Relaxed surfaces of Sr2Zn3P2Te2O14 (P21/c)

Miller indices refer to the conventional cell with roughly a = 5.2 Å, b = 7.9 Å, c = 15.3 Å, beta = 90.4°. A slab's termination, or an adsorbate's site, needn't be the most stable one. Unless it was free, the lattice is the bulk crystal's, which may come from another functional.

A (11-1) slab (84 O, 12 P, 12 Sr, 12 Te and 18 Zn atoms), relaxed in r2SCAN with the first 62 atoms held:
138
Lattice="9.4185 0 0 -2.7812 15.8764 0 0 0 30.0158" pbc="T T F"
O 3.158 13.924 12.104
Sr 5.814 13.817 12.269
P -0.826 7.59 12.423
O 5.868 5.444 12.511
O -1.67 11.857 12.534
O 0.655 8.005 12.597
O 3.416 1.949 12.699
Zn 7.64 4.697 12.842
Zn 6.083 1.007 12.976
O 0.888 3.754 13.118
O 0.869 13.575 13.22
O 7.855 0.26 13.307
O 3.194 9.723 13.283
P 2.349 13.99 13.395
Sr 5.128 7.764 13.549
O 7.784 7.656 13.713
Zn 1.447 9.202 13.919
O 2.263 15.46 13.928
Te 3.951 3.278 13.971
O 5.549 11.928 13.984
Sr -0.335 15.813 13.959
O 5.692 2.535 14.1
O 2.996 6.539 14.139
Te 7.209 10.983 14.127
O 0.225 10.584 14.507
O 2.986 13.157 14.518
O 6.695 14.779 14.543
P 8.678 0.248 14.617
O 0.303 1.375 14.577
O 7.868 4.521 14.751
Zn 0.699 3.422 15.008
Zn 4.018 11.36 15.008
O 2.949 2.323 15.265
O 1.095 5.469 15.439
P 2.139 6.596 15.398
O 1.34 7.942 15.473
O 5.049 9.564 15.498
O -1.608 12.137 15.508
O 7.821 0.305 15.876
O 5.125 4.31 15.916
Te 0.826 11.737 15.889
Te 6.866 3.566 16.045
O 2.486 10.793 16.032
Sr -1.048 6.908 16.057
O 5.773 7.261 16.088
Zn 6.589 13.519 16.097
O 0.251 15.065 16.302
Sr 2.907 14.957 16.467
P 5.686 8.731 16.621
O 2.962 6.585 16.709
O 4.842 12.998 16.732
O 7.167 9.146 16.796
O 0.51 3.09 16.898
Zn 4.733 5.837 17.04
Zn 3.177 2.148 17.174
O 7.4 4.895 17.317
O -2.038 14.716 17.418
O 4.948 1.4 17.505
O 0.287 10.864 17.482
P -0.557 15.131 17.593
Sr 2.221 8.904 17.747
O 4.878 8.796 17.912
O 6.146 12.797 7.979
Sr -0.907 12.587 8.262
O 1.007 10.828 8.461
O 7.02 0.713 8.582
O 3.706 12.653 8.707
Zn 2.811 11.028 8.914
O -1.518 15.041 8.992
Zn 6.053 15.775 8.977
P 5.198 12.844 9.147
O -1.295 10.624 9.594
Te 7.148 2.23 9.833
O 5.178 14.238 9.847
Te 0.329 9.714 9.946
Sr 2.696 15.018 9.871
O 5.878 5.2 9.962
O 8.902 1.486 10.061
O 3.181 0.399 10.175
O 3.276 9.722 10.212
O 0.238 13.765 10.177
O 5.576 11.857 10.268
P -0.608 15.114 10.262
O 1.487 3.268 10.579
Zn 3.277 2.477 10.85
O 6.041 1.243 11.031
Zn 6.888 10.281 10.982
P 5.038 5.412 11.171
O 4.007 4.206 11.336
O 4.14 6.667 11.299
O 0.939 10.876 11.275
O -1.364 8.626 11.371
O -1.418 15.071 11.553
O 8.086 3.164 11.676
Te 3.806 10.651 11.77
Te 0.434 2.381 11.863
Sr 1.912 5.721 11.897
O -0.741 6.155 11.889
Zn 0.065 12.484 11.862
O 5.435 9.738 12.013
O 2.601 12.983 18.003
O 2.139 0.689 18.127
Sr 8.905 1.124 18.118
Te 0.964 4.463 18.153
Zn -1.448 10.237 18.154
Te 4.23 12.07 18.245
O 2.731 3.681 18.34
O 0.035 7.65 18.463
O -0.019 14.095 18.645
O 6.676 0.178 18.717
O 6.81 2.639 18.68
O 7.096 11.845 18.741
P 5.778 1.432 18.845
O 4.775 5.601 18.984
Zn 1.147 12.44 19.033
Zn 7.54 4.367 19.166
O -0.089 3.576 19.436
O 2.46 10.864 19.748
O 7.636 6.446 19.841
P -0.776 7.607 19.753
O 7.797 8.956 19.839
O 4.759 12.999 19.803
O 1.915 5.359 19.954
O 4.938 1.645 20.054
Sr 5.34 7.703 20.145
Te -1.712 13.007 20.07
Te 3.669 4.615 20.183
O 2.857 8.483 20.169
O -0.088 12.097 20.422
P 2.838 9.877 20.869
Zn 1.982 6.946 21.039
O 0.135 7.68 21.023
Zn 5.224 11.693 21.102
O 4.329 10.067 21.309
O 3.797 6.132 21.433
O 7.029 11.893 21.555
Sr -0.476 10.134 21.753
O 1.889 9.924 22.037

A (010) slab (112 O, 16 P, 16 Sr, 16 Te and 24 Zn atoms), relaxed in r2SCAN with the first 90 atoms held:
184
Lattice="10.4642 0 0 0.2256 15.3209 0 0 0 31.0631" pbc="T T F"
Sr 2.66 3.088 11.999
Sr 7.892 3.088 11.999
O 1.649 8.279 11.996
O 6.881 8.279 11.996
O 0.91 5.055 12.277
O 6.143 5.055 12.277
O 1.549 0.816 12.423
O 6.781 0.816 12.423
Zn 0.197 9.458 12.496
Zn 5.429 9.458 12.496
O 0.797 13.459 12.474
O 6.029 13.459 12.474
O 1.228 11.081 13.057
O 6.46 11.081 13.057
Te 2.675 7.528 13.405
Te 7.907 7.528 13.405
O 3.949 1.128 13.464
O 9.181 1.128 13.464
O 4.164 12.085 13.514
O 9.396 12.085 13.514
P 0.431 12.36 13.485
P 5.663 12.36 13.485
O 4.052 4.425 13.633
O 9.284 4.425 13.633
P 0.318 4.7 13.663
P 5.55 4.7 13.663
O 4.062 8.789 13.683
O 9.294 8.789 13.683
Te 2.788 15.188 13.743
Te 8.02 15.188 13.743
O 1.115 3.421 14.091
O 6.347 3.421 14.091
Zn 0.084 1.798 14.652
Zn 5.316 1.798 14.652
O 0.685 5.798 14.673
O 5.917 5.798 14.673
O 1.662 8.477 14.724
O 6.894 8.477 14.724
O 1.023 12.715 14.87
O 6.255 12.715 14.87
Sr 2.773 10.749 15.149
Sr 8.005 10.749 15.149
O 1.536 0.618 15.151
O 6.768 0.618 15.151
Zn 0.113 7.66 15.532
Zn 5.345 7.66 15.532
Sr 2.685 4.572 15.915
Sr 7.917 4.572 15.915
O 3.922 14.703 15.912
O 9.154 14.703 15.912
O 4.434 2.606 16.193
O 9.666 2.606 16.193
O 3.796 6.844 16.339
O 9.028 6.844 16.339
O 4.773 9.523 16.39
O 10.005 9.523 16.39
Zn 5.374 13.523 16.412
Zn 10.606 13.523 16.412
O 4.343 11.9 16.973
O 9.575 11.9 16.973
Te 2.67 0.133 17.321
Te 7.902 0.133 17.321
O 1.396 6.532 17.38
O 6.628 6.532 17.38
P 5.139 10.621 17.401
P 10.371 10.621 17.401
O 1.406 10.896 17.43
O 6.638 10.896 17.43
O 1.293 3.236 17.549
O 6.525 3.236 17.549
P 5.027 2.96 17.578
P 10.259 2.96 17.578
O 1.509 14.193 17.599
O 6.741 14.193 17.599
Te 2.783 7.793 17.658
Te 8.015 7.793 17.658
O 4.23 4.239 18.006
O 9.462 4.239 18.006
O 4.66 1.862 18.589
O 9.892 1.862 18.589
Zn 5.261 5.863 18.567
Zn 10.493 5.863 18.567
O 3.909 14.505 18.64
O 9.141 14.505 18.64
O 4.547 10.266 18.786
O 9.779 10.266 18.786
O 3.809 7.042 19.067
O 9.041 7.042 19.067
Sr 2.798 12.233 19.064
Sr 8.03 12.233 19.064
O 4.203 14.69 8.104
O 9.351 14.765 8.122
O 4.548 2.862 8.215
O 9.852 2.929 8.215
Sr 2.677 4.542 8.327
Sr 7.934 4.511 8.324
O 3.91 6.593 8.353
O 8.906 6.814 8.399
O 10.196 9.458 8.485
Zn 0.167 7.668 8.6
O 4.848 9.108 8.91
Zn 5.308 13.341 8.878
Zn 10.546 13.497 8.89
O 4.472 11.66 9.018
O 9.743 11.825 9.153
O 1.328 6.419 9.334
Te 3.047 15.318 9.401
Te 3.227 7.893 9.459
O 7.026 13.783 9.487
O 1.813 13.879 9.466
Te 8.18 15.287 9.452
P 10.465 10.513 9.585
P 5.013 2.917 9.656
P 10.265 2.963 9.677
O 6.77 6.159 9.704
P 5.152 10.434 9.689
O 6.523 3.123 9.813
Te 7.863 7.68 9.796
O 6.633 10.631 9.832
O 1.47 10.719 9.821
O 1.31 3.159 9.87
O 4.224 4.132 10.302
O 9.478 4.185 10.3
O 4.552 1.687 10.498
O 9.772 1.728 10.493
Zn 5.214 5.802 10.741
Zn 0.087 5.876 10.745
O 3.977 14.449 10.825
O 9.713 10.1 10.89
O 9.18 14.462 10.852
O 9.083 7.092 11.138
O 3.977 7.215 11.052
O 4.427 10.282 11.054
Sr 8.06 12.037 11.166
Sr 2.782 12.133 11.202
Zn 5.127 0.091 11.782
Zn 10.349 0.131 11.763
Zn 0.331 15.23 19.281
Zn 5.572 15.19 19.3
Sr 2.675 3.188 19.862
Sr 7.862 3.284 19.897
O 6.839 8.229 19.925
O 1.03 5.038 20.009
O 1.48 8.106 20.011
O 1.481 0.872 20.238
O 6.742 0.859 20.211
O 6.209 5.221 20.173
Zn 5.37 9.445 20.318
Zn 0.243 9.519 20.322
O 0.906 13.634 20.566
O 6.15 13.592 20.57
O 6.444 11.136 20.763
O 1.234 11.188 20.761
O 3.988 4.602 21.242
O 9.289 4.69 21.231
O 4.147 12.162 21.193
Te 8.059 7.641 21.267
O 9.398 12.198 21.25
P 0.306 4.887 21.374
O 9.152 9.162 21.359
P 0.445 12.404 21.407
P 5.657 12.358 21.387
P 5.457 4.808 21.478
Te 7.742 0.034 21.611
O 3.645 1.442 21.597
O 8.896 1.538 21.576
Te 2.231 7.428 21.604
Te 2.41 0.003 21.662
O 4.13 8.902 21.729
O 6.179 3.496 21.91
O 0.986 3.661 22.045
Zn 5.376 1.824 22.173
Zn 0.15 1.98 22.186
O 0.61 6.212 22.153
Zn 5.291 7.653 22.463
O 5.726 5.863 22.578
O 7.015 8.506 22.664
O 1.548 8.728 22.71
Sr 2.781 10.779 22.736
Sr 7.988 10.81 22.739
O 6.07 12.392 22.848
O 0.91 12.459 22.848
O 6.571 0.556 22.941
O 1.255 0.63 22.959
